Relaxed surfaces of Na4Ni5O10 (P-1)

Miller indices refer to the conventional cell with roughly a = 5.1 Å, b = 6.2 Å, c = 6.8 Å, alpha = 109.8°, beta = 96.4°, gamma = 106.1°. A slab's termination, or an adsorbate's site, needn't be the most stable one. Unless it was free, the lattice is the bulk crystal's, which may come from another functional.

A (2-21) slab with CH3 added as an adsorbate (1 C, 3 H, 16 Na, 20 Ni and 40 O atoms, net moment 3 μB), relaxed in r2SCAN+U with the first 19 atoms held:
80
Lattice="6.897 0 0 -0.998 12.9205 0 0 0 21.902" pbc="T T F"
Na 2.645 10.116 6.022
Na 5.709 1.769 6.152
O 2.471 5.185 6.234
O 1.233 2.588 6.318
Na 0.178 4.628 6.326
O 3.641 7.755 6.325
O 4.875 10.278 6.334
O -0.856 12.888 6.35
Na 1.357 7.238 6.363
Ni 1.801 0.775 6.522
Ni 2.929 3.376 6.542
Ni -0.343 11.112 6.527
O 3.49 1.595 6.554
Ni 4.127 5.95 6.559
Ni 5.367 8.529 6.559
O 0.232 9.277 6.595
O 1.369 11.889 6.588
O 4.712 4.128 6.695
O 5.915 6.689 6.719
Na 6.511 0.162 8.577
O 1.919 0.746 8.583
Ni 3.662 1.501 8.618
O 5.39 2.274 8.611
Na 0.838 2.902 8.562
O 3.118 3.314 8.567
Ni 4.833 4.067 8.588
O -0.362 4.848 8.61
O 4.307 5.874 8.573
Ni 6.008 6.643 8.639
Na 3.099 7.863 8.596
O 5.429 8.439 8.599
Na 4.371 10.593 8.559
O -0.209 11.037 8.576
Ni 0.318 9.247 8.668
Ni 1.498 11.831 8.675
O 0.824 7.442 8.77
O 2.114 10.019 8.893
O 3.226 12.605 8.912
O 4.936 4.022 10.482
O 6.028 6.562 10.533
Ni -0.219 4.785 10.723
O 6.056 0.419 10.828
Na 1.429 0.788 10.828
O 3.77 1.442 10.782
Ni 5.499 2.214 10.779
O 0.353 2.971 10.812
Na 2.656 3.519 10.818
O 1.519 5.561 10.836
Na 3.781 6.033 10.811
Ni 1.017 7.375 10.786
O 2.874 8.216 10.841
Na 5.151 8.865 10.837
O 0.522 9.18 10.77
Ni 2.21 9.993 10.806
O 3.903 10.791 10.82
O 1.652 11.784 10.786
Ni 3.346 12.572 10.811
O 2.317 10.035 12.695
O 3.484 12.525 12.708
O -0.119 4.729 12.818
O 1.046 7.278 12.755
Ni 6.251 0.342 12.864
O 5.661 2.124 12.856
Ni 0.449 2.912 12.882
Ni 1.586 5.45 12.861
Ni 2.9 8.133 12.852
Ni 4.108 10.707 12.858
Na 5.724 6.721 13.025
O 1.047 1.131 13.082
O 2.107 3.704 13.072
O 4.682 8.953 13.124
Na 0.026 9.454 13.072
Na 1.135 12.025 13.066
Na 3.445 1.885 13.21
O 3.383 6.146 13.178
O 5.756 11.49 13.172
H 4.215 4.815 14.545
C 3.736 5.797 14.512
H 4.417 6.55 14.937
H 2.859 5.778 15.171

A (2-21) slab with CH3 added as an adsorbate (1 C, 3 H, 16 Na, 20 Ni and 40 O atoms, net moment 1 μB), relaxed in r2SCAN+U with the first 19 atoms held:
80
Lattice="6.897 0 0 -0.998 12.9205 0 0 0 21.902" pbc="T T F"
Na 2.645 10.116 6.022
Na 5.709 1.769 6.152
O 2.471 5.185 6.234
O 1.233 2.588 6.318
Na 0.178 4.628 6.326
O 3.641 7.755 6.325
O 4.875 10.278 6.334
O -0.856 12.888 6.35
Na 1.357 7.238 6.363
Ni 1.801 0.775 6.522
Ni 2.929 3.376 6.542
Ni -0.343 11.112 6.527
O 3.49 1.595 6.554
Ni 4.127 5.95 6.559
Ni 5.367 8.529 6.559
O 0.232 9.277 6.595
O 1.369 11.889 6.588
O 4.712 4.128 6.695
O 5.915 6.689 6.719
Na 6.513 0.159 8.578
O 1.923 0.746 8.586
Ni 3.666 1.499 8.62
O 5.395 2.272 8.615
Na 0.843 2.899 8.562
O 3.124 3.314 8.57
Ni 4.84 4.068 8.59
O -0.353 4.848 8.613
O 4.311 5.871 8.58
Ni 6.016 6.645 8.631
Na 3.09 7.848 8.578
O 5.424 8.433 8.595
Na 4.372 10.585 8.56
O -0.211 11.035 8.577
O 0.821 7.442 8.72
Ni 0.316 9.243 8.655
Ni 1.497 11.828 8.676
O 2.114 10.022 8.888
O 3.229 12.601 8.917
O 4.95 4.027 10.487
O 6.069 6.577 10.538
Ni -0.199 4.789 10.728
O 6.06 0.411 10.832
Na 1.436 0.782 10.829
O 3.779 1.437 10.787
Ni 5.507 2.211 10.781
O 0.362 2.97 10.816
Na 2.666 3.524 10.817
Na 3.806 6.048 10.835
Ni 1.03 7.379 10.788
O 2.835 8.196 10.793
Na 5.129 8.837 10.831
O 0.514 9.165 10.757
Ni 2.206 9.975 10.799
O 3.901 10.774 10.822
O 1.656 11.774 10.795
Ni 3.349 12.562 10.813
O 1.541 5.573 10.858
O 2.315 9.977 12.693
O 3.486 12.506 12.712
O -0.108 4.732 12.823
O 1.069 7.302 12.821
Ni 6.255 0.329 12.865
O 5.672 2.113 12.859
Ni 0.458 2.911 12.884
Ni 1.596 5.467 12.882
Ni 2.871 8.126 12.948
Ni 4.1 10.685 12.856
O 1.051 1.122 13.082
O 2.117 3.712 13.069
Na 5.747 6.722 13.064
O 4.64 8.914 13.12
Na 0.005 9.431 13.071
Na 1.138 11.998 13.068
Na 3.45 1.879 13.211
O 3.383 6.204 13.232
O 5.75 11.469 13.174
H 4.159 4.838 14.586
C 3.712 5.834 14.566
H 4.411 6.561 15.005
H 2.83 5.833 15.217

A (2-21) slab with CH3 added as an adsorbate (1 C, 3 H, 16 Na, 20 Ni and 40 O atoms, net moment 1 μB), relaxed in r2SCAN+U with the first 19 atoms held:
80
Lattice="6.897 0 0 -0.998 12.9205 0 0 0 21.902" pbc="T T F"
Na 2.645 10.116 6.022
Na 5.709 1.769 6.152
O 2.471 5.185 6.234
O 1.233 2.588 6.318
Na 0.178 4.628 6.326
O 3.641 7.755 6.325
O 4.875 10.278 6.334
O -0.856 12.888 6.35
Na 1.357 7.238 6.363
Ni 1.801 0.775 6.522
Ni 2.929 3.376 6.542
Ni -0.343 11.112 6.527
O 3.49 1.595 6.554
Ni 4.127 5.95 6.559
Ni 5.367 8.529 6.559
O 0.232 9.277 6.595
O 1.369 11.889 6.588
O 4.712 4.128 6.695
O 5.915 6.689 6.719
Na 6.526 0.158 8.592
O 1.931 0.74 8.59
Ni 3.679 1.499 8.629
O 5.414 2.27 8.629
Na 0.854 2.906 8.563
O 3.135 3.306 8.572
Ni 4.851 4.067 8.591
O -0.346 4.853 8.608
O 4.314 5.868 8.581
Ni 6.015 6.649 8.622
Na 3.083 7.848 8.581
O 5.4 8.429 8.591
Ni 0.306 9.251 8.642
Na 4.375 10.593 8.558
O -0.21 11.042 8.575
O 0.814 7.455 8.69
Ni 1.505 11.835 8.678
O 2.118 10.04 8.885
O 3.242 12.613 8.93
O 4.974 4.026 10.488
O 6.076 6.597 10.517
Ni -0.194 4.802 10.728
O 0.479 9.182 10.713
Na 1.473 0.829 10.834
O 3.812 1.451 10.804
Ni 5.539 2.21 10.782
O 0.385 2.969 10.817
Na 2.687 3.563 10.815
O 1.513 5.592 10.831
Na 3.822 6.049 10.84
Ni 0.993 7.387 10.764
O 2.792 8.2 10.824
Na 5.086 8.799 10.842
Ni 2.188 9.987 10.793
O 3.887 10.771 10.794
O 1.662 11.79 10.809
Ni 3.369 12.562 10.835
O 6.098 0.39 10.869
O 2.244 9.913 12.696
O -0.069 4.755 12.822
O 1.068 7.343 12.81
O 3.518 12.542 12.752
Ni 6.266 0.404 12.893
O 5.702 2.155 12.859
Ni 0.506 2.971 12.882
Ni 1.65 5.528 12.88
Ni 2.838 8.087 12.86
Na -0.033 9.323 13.003
Ni 4.042 10.639 12.967
Na 1.26 12.025 13.05
O 1.059 1.148 13.107
O 2.163 3.751 13.058
O 3.323 6.332 13.077
O 4.563 8.805 13.142
Na 3.489 1.954 13.215
Na 5.543 6.544 13.365
O 5.83 11.489 13.47
C 5.901 11.531 14.893
H -0.134 12.121 15.234
H 5.979 10.516 15.303
H 5.008 11.989 15.338

A (2-21) slab with CH3 added as an adsorbate (1 C, 3 H, 16 Na, 20 Ni and 40 O atoms, net moment 1 μB), relaxed in r2SCAN+U with the first 19 atoms held:
80
Lattice="6.897 0 0 -0.998 12.9205 0 0 0 21.902" pbc="T T F"
Na 2.645 10.116 6.022
Na 5.709 1.769 6.152
O 2.471 5.185 6.234
O 1.233 2.588 6.318
Na 0.178 4.628 6.326
O 3.641 7.755 6.325
O 4.875 10.278 6.334
O -0.856 12.888 6.35
Na 1.357 7.238 6.363
Ni 1.801 0.775 6.522
Ni 2.929 3.376 6.542
Ni -0.343 11.112 6.527
O 3.49 1.595 6.554
Ni 4.127 5.95 6.559
Ni 5.367 8.529 6.559
O 0.232 9.277 6.595
O 1.369 11.889 6.588
O 4.712 4.128 6.695
O 5.915 6.689 6.719
Na 6.513 0.164 8.58
O 1.922 0.743 8.575
Ni 3.672 1.502 8.634
O 5.409 2.274 8.645
Na 0.862 2.913 8.586
O 3.139 3.313 8.576
Ni 4.854 4.077 8.598
O -0.337 4.853 8.612
O 4.314 5.871 8.573
Ni 6.015 6.647 8.62
Na 3.078 7.855 8.57
O 5.382 8.416 8.583
Ni 0.309 9.251 8.633
Na 4.395 10.594 8.569
O -0.203 11.046 8.561
O 0.812 7.453 8.664
Ni 1.503 11.836 8.669
O 2.152 10.05 8.886
O 3.235 12.604 8.923
O 4.98 4.075 10.488
O 6.08 6.577 10.528
Ni -0.175 4.789 10.738
O 0.47 9.252 10.668
Na 1.414 0.789 10.804
O 3.721 1.394 10.788
Ni 5.538 2.204 10.781
Na 2.742 3.521 10.827
Na 3.797 6.067 10.797
Ni 1.002 7.379 10.753
O 2.807 8.216 10.823
Na 5.119 8.806 10.797
Ni 2.18 9.989 10.768
O 3.89 10.753 10.834
O 1.641 11.777 10.791
Ni 3.343 12.552 10.81
O 6.07 0.332 10.85
O 0.478 3.014 10.886
O 1.55 5.5 10.901
O 2.271 9.941 12.691
O 3.469 12.489 12.726
Ni 4.059 10.673 12.848
Ni 6.245 0.31 12.87
O 5.69 2.111 12.875
Ni 0.46 2.909 12.912
O -0.055 4.737 12.909
Ni 1.639 5.574 12.888
O 1.057 7.366 12.872
Ni 2.824 8.126 12.851
Na -0.063 9.403 12.995
Na 1.077 11.955 13.034
O 1.042 1.128 13.103
Na 3.51 1.674 13.074
O 3.306 6.368 13.079
O 4.554 8.875 13.074
O 2.233 3.708 13.224
Na 5.585 6.591 13.212
O 5.711 11.441 13.201
C 2.642 3.661 14.589
H 3.696 3.943 14.663
H 2.5 2.652 15.003
H 2.059 4.344 15.215

A (2-21) slab with CH3 added as an adsorbate (1 C, 3 H, 16 Na, 20 Ni and 40 O atoms, net moment 1 μB), relaxed in r2SCAN+U with the first 19 atoms held:
80
Lattice="6.897 0 0 -0.998 12.9205 0 0 0 21.902" pbc="T T F"
Na 2.645 10.116 6.022
Na 5.709 1.769 6.152
O 2.471 5.185 6.234
O 1.233 2.588 6.318
Na 0.178 4.628 6.326
O 3.641 7.755 6.325
O 4.875 10.278 6.334
O -0.856 12.888 6.35
Na 1.357 7.238 6.363
Ni 1.801 0.775 6.522
Ni 2.929 3.376 6.542
Ni -0.343 11.112 6.527
O 3.49 1.595 6.554
Ni 4.127 5.95 6.559
Ni 5.367 8.529 6.559
O 0.232 9.277 6.595
O 1.369 11.889 6.588
O 4.712 4.128 6.695
O 5.915 6.689 6.719
Na 6.524 0.163 8.575
O 1.93 0.749 8.58
Ni 3.68 1.502 8.62
O 5.419 2.267 8.632
Na 0.861 2.915 8.58
O 3.136 3.305 8.57
Ni 4.851 4.065 8.591
O -0.344 4.841 8.615
O 4.305 5.853 8.572
Ni 6.006 6.641 8.627
Na 3.07 7.858 8.573
O 5.368 8.404 8.582
Ni 0.307 9.261 8.64
Na 4.406 10.588 8.569
O -0.197 11.061 8.557
O 0.799 7.455 8.672
Ni 1.513 11.844 8.663
O 2.173 10.078 8.873
O 3.252 12.618 8.922
O 4.971 4.017 10.497
O 6.044 6.547 10.528
O 0.474 9.327 10.637
Ni -0.186 4.773 10.74
Ni 1 7.38 10.749
Na 1.43 0.788 10.807
O 3.778 1.447 10.787
Ni 5.534 2.212 10.775
Na 2.718 3.516 10.818
Na 3.768 6.066 10.778
O 2.839 8.262 10.807
Na 5.131 8.811 10.789
Ni 2.193 10.014 10.753
O 3.912 10.792 10.832
O 1.665 11.814 10.79
Ni 3.358 12.574 10.808
O 6.077 0.414 10.854
O 0.416 2.956 10.879
O 1.544 5.435 10.908
O 2.279 9.955 12.681
O 3.476 12.506 12.723
Ni 2.824 8.134 12.831
Ni 4.061 10.681 12.845
Ni 6.247 0.319 12.88
O 5.688 2.122 12.887
Ni 0.459 2.91 12.92
O -0.06 4.73 12.909
Ni 1.63 5.578 12.874
O 1.057 7.376 12.856
O 3.297 6.37 13.048
Na -0.056 9.412 12.957
Na 1.084 11.952 13.036
O 1.047 1.125 13.109
Na 3.502 1.683 13.087
O 4.556 8.889 13.07
O 2.223 3.7 13.228
Na 5.578 6.598 13.172
O 5.714 11.455 13.197
C 2.6 3.67 14.603
H 3.639 4 14.699
H 2.488 2.657 15.014
H 1.968 4.326 15.212

A (2-21) slab with CH3 added as an adsorbate (1 C, 3 H, 16 Na, 20 Ni and 40 O atoms, net moment 1 μB), relaxed in r2SCAN+U with the first 19 atoms held:
80
Lattice="6.897 0 0 -0.998 12.9205 0 0 0 21.902" pbc="T T F"
Na 2.645 10.116 6.022
Na 5.709 1.769 6.152
O 2.471 5.185 6.234
O 1.233 2.588 6.318
Na 0.178 4.628 6.326
O 3.641 7.755 6.325
O 4.875 10.278 6.334
O -0.856 12.888 6.35
Na 1.357 7.238 6.363
Ni 1.801 0.775 6.522
Ni 2.929 3.376 6.542
Ni -0.343 11.112 6.527
O 3.49 1.595 6.554
Ni 4.127 5.95 6.559
Ni 5.367 8.529 6.559
O 0.232 9.277 6.595
O 1.369 11.889 6.588
O 4.712 4.128 6.695
O 5.915 6.689 6.719
Na 6.517 0.162 8.58
O 1.926 0.743 8.587
Ni 3.671 1.501 8.622
O 5.401 2.277 8.615
Na 0.846 2.902 8.564
O 3.128 3.313 8.571
Ni 4.844 4.072 8.592
O -0.348 4.853 8.615
O 4.315 5.873 8.585
Ni 6.02 6.65 8.627
Na 3.087 7.848 8.566
O 5.417 8.432 8.592
Ni 0.315 9.246 8.649
Na 4.373 10.593 8.557
O -0.215 11.036 8.575
O 0.821 7.447 8.699
Ni 1.499 11.833 8.676
O 2.117 10.039 8.886
O 3.236 12.61 8.919
O 4.956 4.034 10.487
O 6.09 6.591 10.541
Ni -0.189 4.798 10.732
O 0.515 9.172 10.743
O 6.065 0.42 10.834
Na 1.442 0.791 10.831
O 3.783 1.444 10.789
Ni 5.512 2.219 10.782
O 0.368 2.98 10.82
Na 2.673 3.537 10.824
Na 3.811 6.062 10.839
Ni 1.036 7.387 10.788
O 2.823 8.197 10.777
Na 5.126 8.846 10.823
Ni 2.208 9.981 10.793
O 3.903 10.78 10.819
O 1.661 11.782 10.799
Ni 3.354 12.569 10.814
O 1.555 5.584 10.869
O 2.321 9.979 12.686
O 3.49 12.512 12.712
O -0.106 4.747 12.821
O 1.08 7.317 12.847
Ni 6.26 0.337 12.865
O 5.678 2.12 12.861
Ni 0.46 2.923 12.887
Ni 1.598 5.486 12.895
Ni 4.105 10.69 12.85
Ni 2.88 8.133 12.965
O 1.055 1.133 13.084
O 2.115 3.725 13.08
Na 5.742 6.745 13.052
O 4.647 8.922 13.112
Na 0.016 9.441 13.067
Na 1.141 12.012 13.072
Na 3.455 1.888 13.209
O 5.755 11.475 13.165
O 3.394 6.206 13.275
C 3.661 5.855 14.632
H 3.395 4.809 14.798
H 4.724 5.961 14.886
H 3.097 6.492 15.323

A (2-21) slab with CH3 added as an adsorbate (1 C, 3 H, 16 Na, 20 Ni and 40 O atoms, net moment 3 μB), relaxed in r2SCAN+U with the first 19 atoms held:
80
Lattice="6.897 0 0 -0.998 12.9205 0 0 0 21.902" pbc="T T F"
Na 2.645 10.116 6.022
Na 5.709 1.769 6.152
O 2.471 5.185 6.234
O 1.233 2.588 6.318
Na 0.178 4.628 6.326
O 3.641 7.755 6.325
O 4.875 10.278 6.334
O -0.856 12.888 6.35
Na 1.357 7.238 6.363
Ni 1.801 0.775 6.522
Ni 2.929 3.376 6.542
Ni -0.343 11.112 6.527
O 3.49 1.595 6.554
Ni 4.127 5.95 6.559
Ni 5.367 8.529 6.559
O 0.232 9.277 6.595
O 1.369 11.889 6.588
O 4.712 4.128 6.695
O 5.915 6.689 6.719
Na 6.527 0.146 8.591
O 1.94 0.73 8.595
Ni 3.68 1.489 8.627
O 5.407 2.272 8.621
Na 0.852 2.885 8.562
O 3.135 3.31 8.571
Ni 4.851 4.068 8.591
O -0.337 4.845 8.619
O 4.327 5.875 8.583
Ni 6.036 6.648 8.624
Na 3.091 7.877 8.589
O 5.436 8.43 8.599
Ni 0.325 9.248 8.636
Na 4.352 10.595 8.555
O -0.23 11.029 8.57
O 0.841 7.436 8.696
O 2.097 10.029 8.727
Ni 1.504 11.818 8.661
O 3.257 12.602 8.943
O 4.97 4.029 10.493
O 6.117 6.592 10.548
Ni -0.175 4.787 10.727
Na 1.448 0.773 10.833
O 3.791 1.441 10.801
Ni 5.52 2.211 10.787
O 0.381 2.975 10.829
Na 2.681 3.519 10.81
Na 3.83 6.035 10.802
Ni 1.04 7.377 10.778
Na 5.142 8.873 10.81
O 0.509 9.15 10.756
Ni 2.2 9.968 10.805
O 1.657 11.789 10.806
Ni 3.353 12.559 10.832
O 6.072 0.418 10.859
O 1.566 5.571 10.875
O 2.838 8.131 10.915
O 3.894 10.767 10.875
O 3.49 12.508 12.749
O -0.074 4.747 12.841
Ni 6.267 0.334 12.881
O 5.696 2.122 12.89
Ni 0.481 2.916 12.893
Ni 1.627 5.483 12.883
O 1.128 7.342 12.912
Ni 2.875 8.149 12.932
Ni 4.089 10.694 12.909
Na 5.79 6.726 13.009
O 2.339 9.927 12.965
O 1.067 1.131 13.094
O 2.144 3.732 13.071
O 4.597 8.873 13.114
Na 0.026 9.458 13.067
Na 1.154 11.999 13.09
Na 3.467 1.877 13.197
O 3.428 6.278 13.184
O 5.754 11.466 13.176
C 3.727 5.962 14.544
H 4.042 4.919 14.617
H 4.52 6.614 14.94
H 2.855 6.115 15.191

A (2-21) slab with CH3 added as an adsorbate (1 C, 3 H, 16 Na, 20 Ni and 40 O atoms, net moment 3 μB), relaxed in r2SCAN+U with the first 19 atoms held:
80
Lattice="6.897 0 0 -0.998 12.9205 0 0 0 21.902" pbc="T T F"
Na 2.645 10.116 6.022
Na 5.709 1.769 6.152
O 2.471 5.185 6.234
O 1.233 2.588 6.318
Na 0.178 4.628 6.326
O 3.641 7.755 6.325
O 4.875 10.278 6.334
O -0.856 12.888 6.35
Na 1.357 7.238 6.363
Ni 1.801 0.775 6.522
Ni 2.929 3.376 6.542
Ni -0.343 11.112 6.527
O 3.49 1.595 6.554
Ni 4.127 5.95 6.559
Ni 5.367 8.529 6.559
O 0.232 9.277 6.595
O 1.369 11.889 6.588
O 4.712 4.128 6.695
O 5.915 6.689 6.719
Na 6.516 0.164 8.584
O 1.927 0.74 8.591
Ni 3.673 1.497 8.625
O 5.404 2.276 8.608
Na 0.85 2.892 8.563
O 3.132 3.314 8.569
Ni 4.847 4.068 8.587
O -0.344 4.85 8.606
O 4.319 5.874 8.581
Ni 6.022 6.648 8.616
Na 3.09 7.853 8.578
O 5.403 8.424 8.588
Ni 0.321 9.245 8.636
Na 4.383 10.604 8.575
O -0.198 11.035 8.576
O 0.824 7.445 8.674
Ni 1.511 11.83 8.682
O 2.146 10.032 8.899
O 3.233 12.602 8.918
O 4.961 4.032 10.482
O 6.103 6.593 10.53
Ni -0.184 4.791 10.718
O 0.491 9.162 10.695
O 6.065 0.428 10.835
O 3.788 1.45 10.773
Ni 5.518 2.22 10.783
O 0.377 2.986 10.81
Na 2.674 3.516 10.818
Na 3.83 6.028 10.815
Ni 1.014 7.378 10.756
O 2.801 8.154 10.843
Na 5.114 8.836 10.814
Ni 2.195 9.972 10.805
O 1.665 11.76 10.825
Ni 3.357 12.577 10.84
Na 1.442 0.757 10.852
O 1.558 5.586 10.853
O 3.89 10.769 10.857
O 2.244 9.877 12.696
O 3.486 12.609 12.721
O 5.691 2.155 12.85
O -0.099 4.755 12.811
Ni 6.281 0.359 12.885
Ni 0.477 2.933 12.88
Ni 1.598 5.484 12.865
O 1.087 7.35 12.851
Ni 2.844 8.118 12.871
Ni 4.163 10.692 12.874
Na -0.052 9.493 13.033
O 1.079 1.169 13.087
O 2.141 3.749 13.068
Na 5.774 6.715 13.056
O 4.566 8.734 13.086
Na 1.2 12.039 13.138
Na 3.476 1.89 13.205
O 3.378 6.271 13.183
O 5.862 11.561 13.227
C 3.703 5.984 14.543
H 4.157 4.992 14.602
H 4.39 6.744 14.936
H 2.813 5.999 15.182

A (2-21) slab with CH3 added as an adsorbate (1 C, 3 H, 16 Na, 20 Ni and 40 O atoms, net moment 3 μB), relaxed in r2SCAN+U with the first 19 atoms held:
80
Lattice="6.897 0 0 -0.998 12.9205 0 0 0 21.902" pbc="T T F"
Na 2.645 10.116 6.022
Na 5.709 1.769 6.152
O 2.471 5.185 6.234
O 1.233 2.588 6.318
Na 0.178 4.628 6.326
O 3.641 7.755 6.325
O 4.875 10.278 6.334
O -0.856 12.888 6.35
Na 1.357 7.238 6.363
Ni 1.801 0.775 6.522
Ni 2.929 3.376 6.542
Ni -0.343 11.112 6.527
O 3.49 1.595 6.554
Ni 4.127 5.95 6.559
Ni 5.367 8.529 6.559
O 0.232 9.277 6.595
O 1.369 11.889 6.588
O 4.712 4.128 6.695
O 5.915 6.689 6.719
Na 6.512 0.162 8.578
O 1.92 0.746 8.584
Ni 3.663 1.501 8.618
O 5.391 2.274 8.609
Na 0.839 2.902 8.563
O 3.118 3.314 8.567
Ni 4.833 4.068 8.587
O -0.362 4.847 8.608
O 4.305 5.874 8.572
Ni 6.008 6.643 8.638
Na 3.099 7.862 8.597
O 5.429 8.44 8.598
Na 4.371 10.593 8.558
O -0.208 11.037 8.577
Ni 0.319 9.247 8.667
Ni 1.499 11.831 8.675
O 0.824 7.442 8.767
O 2.116 10.02 8.891
O 3.228 12.606 8.911
O 4.936 4.022 10.482
O 6.026 6.561 10.53
Ni -0.219 4.786 10.722
O 6.057 0.421 10.829
Na 1.431 0.788 10.828
O 3.77 1.443 10.781
Ni 5.499 2.215 10.779
O 0.352 2.972 10.813
Na 2.657 3.519 10.819
O 1.517 5.562 10.835
Na 3.781 6.032 10.81
Ni 1.02 7.375 10.786
O 2.881 8.218 10.843
Na 5.156 8.865 10.834
O 0.527 9.178 10.77
Ni 2.215 9.993 10.807
O 3.907 10.793 10.819
O 1.654 11.784 10.785
Ni 3.348 12.573 10.81
O 2.321 10.035 12.696
O 3.486 12.525 12.708
O -0.122 4.732 12.82
O 1.05 7.281 12.756
Ni 6.252 0.344 12.865
O 5.659 2.124 12.857
Ni 0.446 2.914 12.882
Ni 1.585 5.451 12.862
Ni 2.906 8.129 12.854
Ni 4.112 10.707 12.857
Na 5.733 6.733 13.019
O 1.046 1.132 13.082
O 2.104 3.703 13.068
O 4.689 8.952 13.121
Na 0.033 9.454 13.075
Na 1.138 12.027 13.066
Na 3.445 1.886 13.212
O 3.383 6.136 13.175
O 5.759 11.492 13.174
H 4.363 4.811 14.441
C 3.779 5.733 14.482
H 4.377 6.523 14.959
H 2.919 5.561 15.137

A (2-21) slab (16 Na, 20 Ni and 40 O atoms, net moment 2 μB), relaxed in r2SCAN+U with the first 19 atoms held:
76
Lattice="6.897 0 0 -0.998 12.9205 0 0 0 21.902" pbc="T T F"
Na 2.645 10.116 6.022
Na 5.709 1.769 6.152
O 2.471 5.185 6.234
O 1.233 2.588 6.318
Na 0.178 4.628 6.326
O 3.641 7.755 6.325
O 4.875 10.278 6.334
O -0.856 12.888 6.35
Na 1.357 7.238 6.363
Ni 1.801 0.775 6.522
Ni 2.929 3.376 6.542
Ni -0.343 11.112 6.527
O 3.49 1.595 6.554
Ni 4.127 5.95 6.559
Ni 5.367 8.529 6.559
O 0.232 9.277 6.595
O 1.369 11.889 6.588
O 4.712 4.128 6.695
O 5.915 6.689 6.719
Na 6.522 0.166 8.584
O 1.929 0.743 8.588
Ni 3.675 1.501 8.624
O 5.404 2.273 8.616
Na 0.851 2.907 8.568
O 3.131 3.31 8.573
Ni 4.848 4.067 8.592
O -0.349 4.852 8.607
O 4.314 5.869 8.581
Ni 6.014 6.646 8.625
Na 3.088 7.844 8.581
O 5.405 8.43 8.59
Ni 0.311 9.248 8.644
Na 4.384 10.592 8.567
O -0.207 11.041 8.573
O 0.817 7.45 8.704
Ni 1.504 11.835 8.677
O 2.128 10.037 8.892
O 3.237 12.606 8.923
O 4.967 4.024 10.489
O 6.07 6.59 10.519
Ni -0.197 4.797 10.735
O 0.496 9.182 10.719
O 6.073 0.401 10.838
Na 1.456 0.804 10.839
O 3.799 1.439 10.796
Ni 5.528 2.21 10.79
O 0.378 2.968 10.816
Na 2.681 3.545 10.825
O 1.514 5.591 10.834
Na 3.818 6.04 10.838
Ni 1 7.385 10.767
O 2.814 8.209 10.818
Na 5.123 8.792 10.829
Ni 2.193 9.986 10.787
O 3.893 10.765 10.828
O 1.657 11.781 10.804
Ni 3.358 12.564 10.819
O 2.296 9.943 12.691
O 3.493 12.502 12.717
O -0.06 4.745 12.826
O 1.079 7.359 12.795
Ni 2.844 8.104 12.845
Ni 6.273 0.333 12.869
O 5.711 2.115 12.859
Ni 0.503 2.937 12.884
Ni 1.654 5.522 12.88
Ni 4.081 10.681 12.852
Na -0.045 9.4 13.047
O 1.072 1.124 13.088
O 2.164 3.746 13.057
O 3.333 6.356 13.072
O 4.568 8.877 13.088
Na 1.132 12.007 13.084
O 5.736 11.446 13.178
Na 3.49 1.943 13.258
Na 5.561 6.522 13.37
